Relaxed structures from a DFT study of a Si vacancy near the interface of pseudomorphic Si0.5Ge0.5 on Si(001)

They can include metastable forms and reference structures, such as a clean host or a free molecule. Learned potentials proposed many of the starting structures, and made any amorphous part.

A periodic cell (Ge120Si359), relaxed in HSE06:
479
Lattice="12.174 12.174 0 -12.174 12.174 0 0 0 33.1968" pbc="T T T"
Si -0.583 1.817 0.674
Ge -1.831 5.473 0.667
Ge 1.832 6.669 0.717
Si -6.709 7.97 0.688
Si 5.462 7.968 0.689
Ge -3.06 9.166 0.703
Ge 9.114 9.164 0.703
Ge 0.626 10.313 0.7
Si -7.906 11.574 0.729
Si 4.266 11.574 0.727
Ge -4.269 12.772 0.693
Ge 7.907 12.771 0.691
Si -0.585 13.994 0.676
Si -9.13 15.194 0.733
Si 3.043 15.196 0.733
Si -5.505 16.44 0.671
Si 6.671 16.442 0.672
Ge -1.832 17.646 0.667
Ge 1.833 18.844 0.716
Ge 0.628 22.485 0.702
Ge -1.178 3.628 2.097
Si 2.413 4.814 2.111
Ge -6.102 6.114 2.052
Ge 6.071 6.111 2.052
Ge -2.39 7.32 2.13
Si 1.227 8.498 2.122
Si -7.279 9.766 2.098
Si 4.892 9.766 2.096
Si -3.699 10.964 2.128
Si 8.478 10.964 2.127
Ge -12.147 12.196 2.113
Ge 0.022 12.196 2.112
Si -8.521 13.382 2.113
Si 3.65 13.382 2.112
Ge -4.931 14.629 2.11
Ge 7.247 14.629 2.109
Ge -1.181 15.803 2.1
Si 2.412 16.99 2.111
Ge -2.388 19.492 2.13
Si 1.229 20.67 2.126
Ge -3.048 3.046 3.521
Si 0.626 4.257 3.518
Ge 4.228 5.473 3.501
Ge -4.278 6.736 3.529
Si -0.538 7.882 3.517
Ge -9.115 9.152 3.509
Ge 3.055 9.151 3.508
Si -5.494 10.367 3.515
Si 6.68 10.365 3.51
Ge -1.861 11.559 3.511
Ge 10.318 11.559 3.509
Si -10.308 12.79 3.517
Si 1.861 12.79 3.514
Si -6.734 13.964 3.523
Si 5.44 13.966 3.517
Ge -3.053 15.219 3.523
Si 0.625 16.434 3.519
Ge 4.226 17.653 3.499
Ge -4.277 18.903 3.527
Si -0.536 20.053 3.518
Ge 1.227 2.431 4.945
Si 0.024 6.066 4.879
Si 3.644 7.305 4.898
Si -4.892 8.569 4.901
Si 7.284 8.565 4.892
Ge -1.186 9.701 4.907
Si -9.701 11.007 4.905
Si 2.461 11.006 4.902
Si -6.096 12.174 4.906
Si 6.078 12.174 4.896
Ge 1.218 14.604 4.942
Ge -7.314 15.791 4.949
Ge 4.858 15.796 4.941
Si 0.024 18.24 4.887
Si 3.645 19.483 4.904
Ge -1.178 21.875 4.905
Ge -3.678 4.878 4.964
Ge -2.46 13.389 4.993
Ge 9.726 13.39 4.992
Ge -3.681 17.049 4.97
Ge -1.776 5.487 6.342
Ge 1.84 6.654 6.307
Ge -6.703 7.91 6.296
Ge 5.473 7.902 6.285
Ge -3.056 9.092 6.33
Ge 0.639 10.421 6.334
Si -7.908 11.601 6.285
Si 4.261 11.599 6.269
Si -4.332 12.793 6.337
Si 7.847 12.794 6.321
Si 6.683 16.398 6.349
Ge -1.777 17.651 6.349
Ge 1.839 18.839 6.315
Ge -3.051 21.261 6.318
Ge 0.652 22.595 6.331
Si -0.594 1.821 6.377
Si 3.036 3.058 6.376
Si -0.608 13.994 6.372
Si 3.031 15.235 6.362
Si -5.49 16.389 6.361
Si -1.171 3.64 7.718
Ge 1.188 8.513 7.728
Ge -7.328 9.783 7.713
Ge 4.846 9.778 7.689
Ge -3.629 10.99 7.734
Ge 8.553 10.989 7.711
Ge 3.651 13.393 7.734
Si -4.913 14.588 7.73
Si 7.263 14.593 7.705
Si -1.182 15.8 7.731
Si 2.458 17.027 7.748
Ge 1.199 20.702 7.744
Si 0.02 0.041 7.777
Si 2.463 4.854 7.755
Si -2.456 7.278 7.764
Si -0.007 12.218 7.776
Ge -8.515 13.393 7.757
Ge -6.096 18.224 7.754
Ge 6.083 18.229 7.753
Si -2.451 19.453 7.757
Si -4.253 6.691 9.13
Ge 6.698 10.373 9.132
Si 10.395 11.543 9.119
Si -1.795 11.55 9.15
Si 1.803 12.804 9.141
Si 5.484 14.042 9.128
Ge -3.041 15.187 9.09
Ge 9.136 15.205 9.054
Si 4.241 17.624 9.144
Si -4.25 18.862 9.115
Ge 0.632 4.246 9.171
Si 4.244 5.449 9.161
Ge -0.652 7.898 9.195
Ge 3.023 9.142 9.158
Ge -9.147 9.157 9.194
Ge -5.478 10.371 9.167
Si -10.355 12.797 9.171
Si -6.688 14.045 9.164
Ge 0.629 16.414 9.167
Ge -0.652 20.08 9.193
Ge -3.653 4.864 10.52
Ge 7.313 8.497 10.541
Si 2.366 10.992 10.486
Ge 9.771 13.369 10.498
Si -7.342 15.824 10.549
Si 4.834 15.818 10.515
Ge -3.657 17.049 10.523
Si 1.269 2.419 10.583
Si 0.036 6.079 10.589
Ge 3.655 7.275 10.588
Ge -4.861 8.493 10.576
Si -1.263 9.754 10.562
Si -9.785 11.004 10.555
Ge -6.065 12.241 10.597
Ge 6.107 12.241 10.555
Ge -2.425 13.356 10.57
Si 1.273 14.586 10.577
Si 0.037 18.252 10.575
Ge 3.659 19.435 10.588
Si -1.269 21.937 10.559
Ge 0.586 10.37 11.938
Ge 4.174 11.591 11.874
Si 7.977 12.81 11.934
Si 3.074 15.217 11.948
Ge 6.657 16.385 11.942
Ge -0.572 1.803 11.973
Si 3.052 3.053 11.971
Ge -1.807 5.48 11.97
Si 1.826 6.65 11.992
Si -6.683 7.869 11.98
Si 5.502 7.901 11.958
Si -3.05 9.187 11.97
Si 9.098 9.196 11.951
Ge -7.965 11.601 11.969
Si -4.232 12.803 12.029
Ge -0.553 13.982 11.994
Ge -5.507 16.413 11.967
Ge -1.808 17.679 11.959
Si 1.829 18.798 11.982
Ge 0.567 22.54 11.958
Ge -7.281 9.716 13.35
Ge 4.896 9.773 13.3
Si 8.526 11.019 13.319
Si 3.678 13.402 13.31
Si 7.337 14.562 13.331
Ge 1.216 20.648 13.348
Ge -1.239 3.625 13.436
Si 2.425 4.847 13.379
Ge 6.045 6.106 13.419
Ge -2.473 7.347 13.378
Ge 1.243 8.514 13.365
Si -3.598 10.989 13.371
Si 0.022 12.154 13.412
Si 12.118 12.154 13.411
Si -8.541 13.433 13.368
Si -4.845 14.614 13.39
Ge -1.213 15.841 13.421
Si 2.454 16.996 13.369
Ge 6.068 18.227 13.42
Ge -2.499 19.543 13.367
Ge 6.584 10.821 14.718
Ge 5.617 13.614 14.709
Si 0.621 4.258 14.771
Si 4.203 5.466 14.805
Si -4.256 6.652 14.8
Ge -0.615 7.967 14.814
Ge 3.115 9.125 14.806
Ge -5.428 10.378 14.777
Si -1.797 11.586 14.768
Si 10.286 11.563 14.769
Ge -10.365 12.764 14.752
Ge 1.897 12.785 14.756
Ge -6.702 14.011 14.785
Si 9.051 15.193 14.792
Si -3.094 15.304 14.787
Si 0.651 16.443 14.77
Si 4.27 17.471 14.802
Si -4.325 18.996 14.797
Ge -0.643 20.129 14.813
Ge 3.084 21.184 14.799
Si 4.951 15.592 16.149
Ge 1.119 2.418 16.204
Si -3.668 4.839 16.171
Ge 0.01 6.07 16.199
Si 3.663 7.275 16.202
Ge -4.814 8.499 16.198
Ge 7.22 8.765 16.158
Si -1.126 9.837 16.2
Ge -9.73 10.908 16.201
Si -6.09 12.179 16.198
Ge 9.42 13.288 16.21
Ge -2.452 13.436 16.16
Ge 1.249 14.632 16.196
Si -7.35 15.845 16.182
Si -3.706 17.137 16.162
Ge 0.012 18.244 16.194
Si 3.702 19.326 16.192
Si -1.26 21.972 16.192
Ge 2.758 11.058 16.252
Si 6.689 16.38 17.537
Si -5.51 16.463 17.532
Si -0.788 1.772 17.569
Si 3.016 3.037 17.567
Si -1.86 5.447 17.557
Si 1.853 6.707 17.582
Si -6.691 7.872 17.562
Si 5.456 7.953 17.57
Si -2.951 9.164 17.567
Si 9.11 9.186 17.573
Si 0.753 10.417 17.56
Si -7.889 11.559 17.573
Si 7.417 12.61 17.645
Si -4.282 12.787 17.563
Si -0.605 14.016 17.574
Si 3.122 15.186 17.575
Si -1.87 17.649 17.555
Si 1.866 18.853 17.58
Si 0.565 22.52 17.568
Si 4.766 11.73 17.66
Si -1.26 3.63 18.928
Si 2.433 4.868 18.93
Si 6.087 6.112 18.91
Si -2.414 7.301 18.909
Si 1.241 8.548 18.918
Si -7.301 9.715 18.913
Si -3.642 10.964 18.918
Si 0.028 12.191 18.924
Si 12.132 12.172 18.925
Si -8.527 13.389 18.919
Si -4.882 14.631 18.9
Si -1.234 15.834 18.922
Si 2.471 17.021 18.923
Si 6.091 18.221 18.909
Si -2.454 19.495 18.9
Si 1.214 20.691 18.912
Si 4.91 9.768 18.968
Si 8.457 10.955 18.974
Si 3.721 13.394 18.974
Si 7.25 14.576 18.951
Si 0.592 4.25 20.268
Si 4.264 5.489 20.278
Si -4.254 6.686 20.26
Si -0.592 7.914 20.27
Si -9.138 9.137 20.274
Si 3.05 9.163 20.29
Si -5.472 10.334 20.269
Si -1.811 11.569 20.274
Si 10.315 11.576 20.294
Si -10.368 12.788 20.267
Si 1.852 12.78 20.287
Si -6.699 14.01 20.272
Si -3.055 15.216 20.277
Si 9.103 15.189 20.289
Si 0.617 16.43 20.265
Si 4.272 17.651 20.298
Si -4.261 18.872 20.282
Si -0.618 20.082 20.266
Si 6.706 10.296 20.376
Si 5.47 14.047 20.378
Si 1.21 2.436 21.635
Si -3.661 4.863 21.634
Si 0.003 6.083 21.631
Si 3.659 7.317 21.636
Si -4.868 8.509 21.63
Si -1.216 9.736 21.631
Si -9.751 10.964 21.63
Si -6.086 12.172 21.62
Si -2.433 13.391 21.634
Si 1.227 14.612 21.636
Si -7.302 15.834 21.637
Si -3.652 17.042 21.637
Si 0.002 18.258 21.627
Si 3.65 19.487 21.637
Si -1.233 21.907 21.631
Si 7.316 8.48 21.703
Si 2.433 10.965 21.663
Si 6.087 12.172 21.674
Si 9.729 13.39 21.666
Si 4.862 15.863 21.709
Si -0.61 1.829 23.006
Si 3.041 3.049 22.99
Si -1.827 5.475 22.989
Si 1.829 6.697 22.991
Si -6.695 7.916 22.996
Si 5.47 7.896 23.027
Si -3.043 9.124 22.991
Si 0.601 10.347 23.005
Si -7.916 11.571 22.983
Si 4.258 11.568 23.023
Si -4.262 12.776 22.989
Si 7.911 12.779 23.029
Si -0.605 14 22.992
Si 3.027 15.23 23.026
Si -5.477 16.435 23.001
Si 6.706 16.454 23.031
Si -1.821 17.648 22.994
Si 1.822 18.874 22.994
Si -3.029 21.291 23.027
Si 0.598 22.524 22.989
Si -7.307 9.745 24.347
Si -8.522 13.395 24.347
Si -1.218 3.657 24.36
Si 2.435 4.872 24.354
Si -6.086 6.104 24.376
Si -2.435 7.3 24.354
Si 1.214 8.519 24.357
Si 4.867 9.735 24.371
Si 8.525 10.949 24.376
Si -3.655 10.951 24.351
Si -0.006 12.176 24.36
Si 12.17 12.173 24.359
Si 3.646 13.398 24.373
Si -4.867 14.603 24.352
Si 7.307 14.614 24.376
Si -1.215 15.824 24.357
Si 2.422 17.057 24.372
Si -6.091 18.247 24.376
Si -2.422 19.464 24.373
Si 1.211 20.7 24.353
Si -3.038 3.046 25.728
Si 0.609 4.268 25.717
Si 4.256 5.468 25.726
Si -4.256 6.702 25.727
Si -0.612 7.912 25.718
Si -9.132 9.134 25.707
Si 3.038 9.127 25.721
Si -5.481 10.347 25.711
Si 6.694 10.342 25.728
Si -1.833 11.564 25.717
Si 10.35 11.565 25.729
Si -10.347 12.787 25.71
Si 1.818 12.786 25.723
Si -6.696 13.998 25.71
Si 5.476 14.004 25.726
Si -3.042 15.212 25.715
Si 0.6 16.442 25.728
Si 4.257 17.657 25.723
Si -4.257 18.862 25.725
Si -0.602 20.086 25.729
Si 1.218 2.439 27.072
Si -3.652 4.87 27.084
Si -0.002 6.09 27.082
Si 3.647 7.3 27.076
Si -4.87 8.527 27.079
Si 7.305 8.515 27.082
Si -1.221 9.74 27.077
Si -9.738 10.96 27.067
Si 2.431 10.958 27.075
Si -6.089 12.173 27.07
Si 6.085 12.173 27.079
Si -2.437 13.39 27.08
Si 9.742 13.392 27.087
Si 1.215 14.615 27.081
Si -7.304 15.817 27.08
Si 4.869 15.829 27.083
Si -3.651 17.034 27.082
Si -0.001 18.264 27.093
Si 3.646 19.484 27.074
Si -1.217 21.913 27.086
Si -0.602 1.828 28.439
Si 3.043 3.042 28.437
Si -1.826 5.478 28.443
Si 1.824 6.699 28.442
Si -6.7 7.909 28.43
Si 5.473 7.903 28.433
Si -3.048 9.136 28.441
Si 9.126 9.131 28.443
Si 0.608 10.352 28.433
Si -7.915 11.566 28.429
Si 4.257 11.565 28.434
Si -4.268 12.782 28.434
Si 7.909 12.783 28.439
Si -0.608 14.001 28.439
Si 3.043 15.222 28.44
Si -5.479 16.426 28.44
Si 6.696 16.432 28.443
Si -1.83 17.65 28.445
Si 1.828 18.876 28.444
Si 0.615 22.528 28.433
Si -1.213 3.651 29.8
Si 2.439 4.872 29.796
Si 6.079 6.078 29.795
Si -2.445 7.305 29.797
Si 1.217 8.532 29.795
Si -7.306 9.736 29.782
Si 4.867 9.733 29.783
Si -3.656 10.964 29.8
Si 8.518 10.961 29.801
Si -12.16 12.178 29.797
Si 0.01 12.178 29.797
Si -8.525 13.389 29.794
Si 3.65 13.392 29.795
Si -4.876 14.6 29.804
Si 7.298 14.603 29.804
Si -1.215 15.824 29.802
Si 2.441 17.049 29.8
Si 6.079 18.258 29.795
Si -2.446 19.476 29.8
Si 1.219 20.707 29.797
Si -0.614 7.92 31.143
Si -5.491 10.35 31.148
Si 6.682 10.348 31.149
Si -1.82 11.575 31.146
Si 10.357 11.573 31.145
Si -0.613 20.093 31.143
Si 0.621 4.253 31.155
Si 4.259 5.478 31.168
Si -4.276 6.697 31.155
Si -9.123 9.135 31.155
Si 3.049 9.134 31.154
Si -10.335 12.778 31.169
Si 1.836 12.78 31.168
Si -6.711 14 31.163
Si 5.464 14.002 31.165
Si -3.045 15.21 31.155
Si 9.131 15.21 31.154
Si 0.62 16.428 31.155
Si 4.261 17.654 31.17
Si -4.278 18.869 31.157
Si 1.238 2.434 32.529
Si -3.69 4.855 32.499
Si 0.006 6.091 32.482
Si 3.668 7.319 32.518
Si -4.897 8.525 32.507
Si 7.276 8.523 32.509
Si -1.22 9.748 32.493
Si -9.698 10.957 32.527
Si 2.474 10.959 32.525
Si -6.12 12.164 32.511
Si 6.054 12.164 32.511
Si -2.408 13.396 32.517
Si 9.768 13.394 32.515
Si 1.237 14.609 32.53
Si -7.331 15.82 32.534
Si 4.845 15.821 32.536
Si -3.691 17.027 32.501
Si 0.006 18.265 32.482
Si 3.67 19.494 32.519
Si -1.219 21.921 32.494

A periodic cell (Ge120Si359, charge -1, net moment 1 μB), relaxed in HSE06:
479
Lattice="12.174 12.174 0 -12.174 12.174 0 0 0 33.1968" pbc="T T T"
Si -0.584 1.818 0.676
Ge -1.831 5.473 0.668
Ge 1.832 6.669 0.718
Si -6.71 7.97 0.689
Si 5.461 7.968 0.689
Ge -3.06 9.165 0.704
Ge 9.114 9.165 0.703
Ge 0.626 10.312 0.701
Si -7.907 11.574 0.728
Si 4.266 11.574 0.727
Ge -4.268 12.772 0.693
Ge 7.907 12.772 0.692
Si -0.584 13.993 0.676
Si -9.131 15.195 0.733
Si 3.043 15.195 0.733
Si -5.505 16.441 0.672
Si 6.672 16.442 0.672
Ge -1.832 17.646 0.668
Ge 1.833 18.844 0.717
Ge 0.627 22.485 0.702
Ge -1.178 3.629 2.1
Si 2.412 4.814 2.113
Ge -6.101 6.114 2.053
Ge 6.07 6.111 2.053
Ge -2.389 7.32 2.132
Si 1.227 8.497 2.125
Si -7.28 9.767 2.098
Si 4.892 9.766 2.097
Si -3.698 10.964 2.129
Si 8.477 10.964 2.129
Ge -12.149 12.196 2.114
Ge 0.023 12.196 2.114
Si -8.522 13.381 2.114
Si 3.651 13.382 2.113
Ge -4.929 14.629 2.111
Ge 7.247 14.629 2.111
Ge -1.18 15.803 2.101
Si 2.413 16.99 2.112
Ge -2.389 19.493 2.131
Si 1.228 20.671 2.126
Si 0.626 4.258 3.522
Ge 4.227 5.474 3.503
Ge -4.278 6.735 3.531
Si -0.537 7.881 3.521
Ge -9.117 9.153 3.51
Ge 3.055 9.151 3.511
Si -5.494 10.367 3.515
Si 6.679 10.366 3.512
Ge -1.859 11.559 3.512
Ge 10.316 11.559 3.512
Si -10.31 12.791 3.518
Si 1.862 12.79 3.517
Si -6.734 13.964 3.522
Si 5.441 13.966 3.519
Ge -3.051 15.218 3.525
Ge 9.126 15.219 3.525
Si 0.626 16.433 3.521
Ge 4.228 17.652 3.5
Ge -4.279 18.905 3.528
Si -0.537 20.054 3.519
Ge 1.224 2.429 4.948
Si 0.024 6.066 4.887
Si 3.644 7.305 4.903
Si -4.891 8.57 4.901
Si 7.282 8.566 4.896
Ge -1.182 9.702 4.91
Si -9.706 11.008 4.907
Si 2.464 11.006 4.907
Si -6.096 12.174 4.906
Si 6.078 12.174 4.9
Ge 1.22 14.604 4.945
Ge -7.315 15.791 4.95
Ge 4.859 15.795 4.944
Si 0.024 18.24 4.886
Si 3.647 19.483 4.902
Ge -1.18 21.875 4.909
Ge -3.678 4.878 4.968
Ge -2.456 13.388 4.997
Ge 9.723 13.39 4.997
Ge -3.682 17.049 4.969
Ge 1.841 6.659 6.316
Ge -6.703 7.911 6.296
Ge 5.472 7.903 6.291
Ge -3.054 9.094 6.33
Ge 0.643 10.421 6.341
Si -7.91 11.601 6.285
Si 4.263 11.599 6.277
Si -4.331 12.792 6.337
Si 7.845 12.794 6.329
Ge -1.779 17.652 6.348
Ge 1.842 18.838 6.312
Ge -3.054 21.264 6.323
Ge 0.647 22.598 6.337
Si -0.598 1.821 6.382
Si 3.034 3.057 6.376
Ge -1.777 5.483 6.35
Si -0.603 13.992 6.378
Si 3.033 15.233 6.367
Si -5.491 16.389 6.361
Si 6.683 16.397 6.355
Si -1.178 3.635 7.73
Ge 1.198 8.519 7.742
Ge -7.328 9.784 7.712
Ge 4.85 9.779 7.699
Ge -3.626 10.992 7.734
Ge 8.548 10.99 7.721
Ge 3.656 13.393 7.743
Si -4.912 14.588 7.729
Si 7.26 14.593 7.715
Si -1.183 15.801 7.729
Si 2.46 17.028 7.747
Ge 1.201 20.7 7.741
Si 0.009 0.043 7.788
Si 2.462 4.852 7.757
Si -2.454 7.282 7.765
Si 0.004 12.218 7.787
Ge -8.518 13.391 7.757
Ge -6.096 18.223 7.755
Ge 6.082 18.231 7.754
Si -2.453 19.452 7.758
Si -4.251 6.695 9.129
Ge 6.697 10.374 9.149
Si 10.383 11.549 9.137
Si 5.485 14.043 9.142
Ge -3.04 15.186 9.09
Ge 9.13 15.197 9.073
Si 4.242 17.625 9.146
Si -4.251 18.862 9.118
Ge 0.63 4.245 9.175
Si 4.242 5.447 9.161
Ge -0.65 7.899 9.198
Ge 3.031 9.15 9.179
Ge -9.148 9.159 9.194
Ge -5.477 10.373 9.164
Si -1.79 11.55 9.152
Si -10.359 12.798 9.173
Si 1.815 12.8 9.158
Si -6.69 14.043 9.16
Ge 0.628 16.414 9.162
Ge -0.65 20.08 9.187
Ge -3.661 4.871 10.522
Si 2.4 11.002 10.523
Ge 9.737 13.359 10.537
Si -7.344 15.819 10.547
Si 4.832 15.825 10.522
Ge -3.657 17.045 10.523
Si 1.261 2.418 10.587
Si 0.036 6.079 10.593
Ge 3.664 7.269 10.593
Ge -4.859 8.497 10.575
Ge 7.314 8.491 10.551
Si -1.255 9.756 10.566
Si -9.788 11.005 10.556
Ge -6.066 12.242 10.594
Ge 6.105 12.242 10.574
Ge -2.422 13.356 10.571
Si 1.274 14.594 10.575
Si 0.036 18.252 10.569
Ge 3.658 19.439 10.588
Si -1.27 21.93 10.556
Ge 0.597 10.37 11.943
Ge 4.203 11.602 11.938
Ge -0.583 1.803 11.977
Si 3.048 3.054 11.97
Ge -1.81 5.48 11.969
Si 1.829 6.65 11.993
Si -6.681 7.876 11.979
Si 5.5 7.902 11.97
Si -3.045 9.187 11.969
Si 9.106 9.193 11.954
Ge -7.967 11.606 11.966
Si -4.231 12.798 12.026
Si 7.945 12.797 11.995
Ge -0.547 13.979 11.993
Si 3.067 15.224 11.95
Ge -5.509 16.405 11.965
Ge 6.66 16.384 11.95
Ge -1.804 17.673 11.957
Si 1.823 18.807 11.978
Ge 0.561 22.545 11.957
Ge -7.283 9.724 13.347
Ge 4.965 9.769 13.341
Si 8.493 10.969 13.348
Si 3.709 13.453 13.339
Ge 1.21 20.656 13.347
Ge -1.251 3.626 13.44
Si 2.424 4.846 13.38
Ge 6.052 6.094 13.417
Ge -2.47 7.347 13.379
Ge 1.258 8.515 13.369
Si -3.594 10.986 13.371
Si 0.032 12.154 13.414
Si 12.108 12.154 13.415
Si -8.545 13.435 13.367
Si -4.844 14.605 13.387
Si 7.278 14.57 13.368
Ge -1.209 15.834 13.42
Si 2.449 17.013 13.365
Ge 6.063 18.237 13.416
Ge -2.498 19.529 13.364
Ge -10.375 12.778 14.749
Ge 1.91 12.797 14.747
Si 0.614 4.261 14.768
Si 4.205 5.463 14.803
Si -4.259 6.655 14.798
Ge -0.607 7.964 14.81
Ge 3.14 9.125 14.798
Ge -5.428 10.38 14.774
Si -1.787 11.572 14.765
Si 10.271 11.55 14.761
Ge 5.574 13.705 14.831
Ge -6.703 14.009 14.782
Si 9.03 15.195 14.785
Si -3.081 15.266 14.786
Si 0.652 16.445 14.769
Si 4.242 17.551 14.805
Si -4.298 18.916 14.803
Ge -0.647 20.128 14.812
Ge 3.07 21.223 14.798
Ge 6.627 10.75 14.859
Ge 7.26 8.655 16.134
Si 4.913 15.704 16.129
Ge 1.109 2.425 16.204
Si -3.675 4.841 16.171
Ge 0.011 6.07 16.198
Si 3.671 7.274 16.202
Ge -4.813 8.502 16.197
Si -1.116 9.83 16.199
Ge -9.741 10.933 16.201
Ge 2.775 11.064 16.237
Si -6.09 12.179 16.198
Ge 9.402 13.283 16.195
Ge -2.441 13.411 16.161
Ge 1.253 14.635 16.196
Si -7.351 15.841 16.181
Si -3.688 17.081 16.16
Ge 0.011 18.245 16.193
Si 3.683 19.382 16.191
Si -1.267 21.968 16.193
Si 0.769 10.419 17.548
Si 6.671 16.403 17.531
Si -5.506 16.45 17.532
Si -0.803 1.769 17.557
Si 3.012 3.037 17.564
Si -1.863 5.448 17.552
Si 1.858 6.706 17.578
Si -6.694 7.885 17.562
Si 5.477 7.931 17.563
Si -2.947 9.164 17.563
Si 9.109 9.154 17.569
Si -7.892 11.564 17.573
Si 4.795 11.744 17.624
Si 7.381 12.594 17.602
Si -4.279 12.781 17.562
Si -0.599 14.013 17.572
Si 3.122 15.216 17.571
Si -1.865 17.637 17.556
Si 1.86 18.865 17.581
Si 0.558 22.523 17.566
Si -1.267 3.628 18.921
Si 2.432 4.867 18.929
Si 6.086 6.098 18.913
Si -2.413 7.302 18.906
Si 1.247 8.55 18.91
Si -7.302 9.723 18.914
Si 4.924 9.77 18.936
Si 8.445 10.948 18.942
Si -3.639 10.961 18.918
Si 0.036 12.187 18.918
Si 12.124 12.175 18.919
Si -8.53 13.392 18.919
Si 3.73 13.401 18.946
Si -4.882 14.623 18.901
Si 7.237 14.57 18.918
Si -1.229 15.828 18.924
Si 2.463 17.032 18.926
Si 6.092 18.234 18.912
Si -2.445 19.484 18.904
Si 1.209 20.698 18.913
Si 0.587 4.248 20.261
Si 4.265 5.48 20.279
Si -4.254 6.694 20.261
Si -0.587 7.916 20.263
Si -9.139 9.14 20.273
Si 3.066 9.163 20.27
Si -5.47 10.336 20.27
Si -1.806 11.569 20.269
Si 10.3 11.571 20.274
Si -10.374 12.788 20.262
Si 1.865 12.785 20.269
Si -6.701 14.008 20.273
Si -3.054 15.213 20.277
Si 9.087 15.187 20.268
Si 0.615 16.434 20.269
Si 4.271 17.657 20.296
Si -4.26 18.865 20.279
Si -0.616 20.077 20.271
Si 6.706 10.294 20.361
Si 5.469 14.049 20.363
Si 1.207 2.435 21.631
Si -3.664 4.861 21.623
Si 0.003 6.083 21.624
Si 3.661 7.318 21.626
Si -4.866 8.513 21.632
Si -1.213 9.736 21.627
Si -9.754 10.966 21.627
Si 2.441 10.965 21.646
Si -6.086 12.172 21.622
Si -2.43 13.388 21.631
Si 9.721 13.389 21.648
Si 1.232 14.61 21.629
Si -7.304 15.83 21.64
Si -3.652 17.04 21.638
Si 0.003 18.257 21.634
Si 3.65 19.489 21.637
Si -1.239 21.91 21.623
Si 7.315 8.48 21.693
Si 6.087 12.172 21.659
Si 4.863 15.863 21.7
Si -0.618 1.827 22.994
Si 3.037 3.046 22.989
Si -1.83 5.474 22.98
Si 1.831 6.698 22.983
Si -6.695 7.918 22.995
Si 5.471 7.896 23.02
Si -3.04 9.126 22.989
Si 0.609 10.349 22.993
Si -7.919 11.571 22.983
Si 4.261 11.568 23.013
Si -4.26 12.776 22.988
Si 7.908 12.778 23.018
Si -0.601 14 22.988
Si 3.03 15.23 23.021
Si -5.477 16.433 23.001
Si 6.705 16.455 23.024
Si -1.823 17.647 22.996
Si 1.824 18.874 22.997
Si -3.032 21.29 23.021
Si 0.592 22.525 22.984
Si 2.435 4.873 24.349
Si -2.435 7.299 24.349
Si 1.216 8.519 24.349
Si -7.308 9.746 24.347
Si -8.524 13.394 24.347
Si -1.22 3.656 24.352
Si -6.085 6.103 24.372
Si 4.868 9.735 24.364
Si 8.523 10.95 24.369
Si -3.653 10.952 24.351
Si -0.002 12.174 24.353
Si 12.166 12.174 24.353
Si 3.648 13.396 24.366
Si -4.866 14.602 24.352
Si 7.306 14.613 24.368
Si -1.213 15.822 24.354
Si 2.425 17.055 24.371
Si -6.091 18.247 24.373
Si -2.424 19.466 24.371
Si 1.209 20.702 24.35
Si -3.04 3.045 25.722
Si 0.607 4.267 25.71
Si 4.255 5.468 25.723
Si -4.255 6.702 25.724
Si -0.61 7.912 25.712
Si -9.134 9.135 25.706
Si 3.039 9.127 25.715
Si -5.481 10.347 25.71
Si 6.694 10.342 25.723
Si -1.829 11.565 25.713
Si 10.347 11.565 25.724
Si -10.351 12.786 25.707
Si 1.821 12.786 25.718
Si -6.696 13.998 25.709
Si 5.477 14.004 25.721
Si -3.041 15.212 25.713
Si 0.602 16.442 25.726
Si 4.259 17.656 25.721
Si -4.259 18.862 25.723
Si -0.604 20.086 25.727
Si 1.218 2.44 27.069
Si -3.652 4.87 27.081
Si -0.002 6.09 27.077
Si 3.646 7.3 27.073
Si -4.87 8.527 27.077
Si 7.304 8.516 27.08
Si -1.22 9.739 27.074
Si -9.74 10.961 27.066
Si 2.432 10.957 27.071
Si -6.089 12.173 27.069
Si 6.085 12.173 27.075
Si -2.435 13.389 27.078
Si 9.741 13.393 27.083
Si 1.216 14.614 27.078
Si -7.305 15.817 27.078
Si 4.87 15.828 27.08
Si -3.651 17.034 27.08
Si -0.001 18.264 27.09
Si 3.646 19.484 27.071
Si -1.219 21.914 27.083
Si -0.602 1.829 28.436
Si 3.042 3.042 28.435
Si -1.826 5.478 28.439
Si 1.824 6.699 28.438
Si -6.7 7.909 28.428
Si 5.473 7.904 28.43
Si -3.047 9.136 28.439
Si 9.125 9.131 28.442
Si 0.609 10.352 28.43
Si -7.916 11.566 28.428
Si 4.257 11.565 28.432
Si -4.267 12.782 28.433
Si 7.908 12.783 28.436
Si -0.607 14.001 28.438
Si 3.044 15.221 28.438
Si -5.479 16.426 28.439
Si 6.696 16.431 28.441
Si -1.83 17.65 28.443
Si 1.828 18.876 28.443
Si 0.613 22.528 28.432
Si -1.213 3.651 29.798
Si 2.439 4.872 29.794
Si 6.079 6.079 29.793
Si -2.444 7.304 29.795
Si 1.217 8.531 29.793
Si -7.307 9.736 29.781
Si 4.867 9.733 29.782
Si -3.655 10.963 29.798
Si 8.518 10.961 29.799
Si -12.16 12.179 29.796
Si 0.011 12.177 29.796
Si -8.525 13.389 29.792
Si 3.65 13.391 29.793
Si -4.876 14.6 29.802
Si 7.299 14.602 29.803
Si -1.215 15.824 29.801
Si 2.441 17.049 29.799
Si 6.079 18.258 29.793
Si -2.446 19.476 29.799
Si 1.219 20.707 29.796
Si -0.614 7.919 31.142
Si -5.491 10.349 31.147
Si 6.682 10.348 31.148
Si -1.819 11.575 31.146
Si 10.356 11.574 31.144
Si -0.614 20.093 31.143
Si 0.621 4.254 31.154
Si 4.259 5.478 31.167
Si -4.276 6.697 31.154
Si -9.123 9.135 31.154
Si 3.048 9.133 31.153
Si -10.336 12.779 31.168
Si 1.837 12.78 31.167
Si -6.711 14 31.162
Si 5.465 14.002 31.163
Si -3.044 15.21 31.154
Si 9.132 15.211 31.153
Si 0.62 16.428 31.154
Si 4.262 17.654 31.169
Si -4.279 18.869 31.156
Si 1.238 2.434 32.53
Si -3.69 4.855 32.499
Si 0.006 6.091 32.482
Si 3.668 7.319 32.517
Si -4.897 8.525 32.508
Si 7.275 8.524 32.509
Si -1.22 9.748 32.493
Si -9.699 10.957 32.527
Si 2.474 10.958 32.525
Si -6.12 12.164 32.51
Si 6.054 12.164 32.511
Si -2.407 13.395 32.516
Si 9.768 13.395 32.515
Si 1.237 14.608 32.529
Si -7.33 15.82 32.534
Si 4.846 15.821 32.536
Si -3.691 17.027 32.501
Si 0.006 18.265 32.482
Si 3.67 19.494 32.519
Si -1.219 21.921 32.493
